Relaxed surfaces of Mo2Se13Bi3Sc3 (P312)

Miller indices refer to the conventional cell with roughly a = 6.7 Å, c = 26.2 Å. A slab's termination, or an adsorbate's site, needn't be the most stable one. Unless it was free, the lattice is the bulk crystal's, which may come from another functional.

A (0001) slab (6 Bi, 4 Mo, 6 Sc and 26 Se atoms), relaxed in r2SCAN+rVV10:
42
Lattice="6.7992 0 0 -3.3996 5.8883 0 0 0 38.4462" pbc="T T F"
Se 4.533 0.001 7.445
Se 1.134 1.962 7.445
Se 4.532 3.925 7.445
Sc 0 0 8.738
Sc 3.4 1.963 8.739
Sc 0 3.926 8.737
Se -1.131 1.965 10.471
Se 2.263 3.926 10.471
Se -1.132 5.885 10.471
Bi 4.536 0.007 12.534
Bi 1.137 1.957 12.534
Bi 4.526 3.925 12.534
Se 0 0 14.19
Se 3.4 1.963 14.193
Se 0 3.926 14.157
Se 1.698 0.981 17.591
Se 5.101 0.98 17.591
Se 0 3.926 17.612
Se 3.4 3.927 17.591
Mo 0 0 19.223
Mo 3.4 0.006 19.223
Mo 1.705 2.941 19.223
Mo 5.095 2.941 19.223
Se 0 3.926 20.835
Se 1.699 0.98 20.855
Se 5.101 0.981 20.855
Se 3.399 3.927 20.855
Se 0 0 24.256
Se 3.4 1.963 24.253
Se 0 3.926 24.29
Bi 2.263 0.007 25.913
Bi 5.662 1.957 25.913
Bi 2.274 3.925 25.913
Se 1.131 1.965 27.975
Se -2.263 3.926 27.975
Se 1.132 5.885 27.975
Sc 0 0 29.708
Sc 3.4 1.963 29.707
Sc 0 3.926 29.709
Se 2.266 0.001 31.001
Se 5.665 1.962 31.001
Se 2.267 3.925 31.001
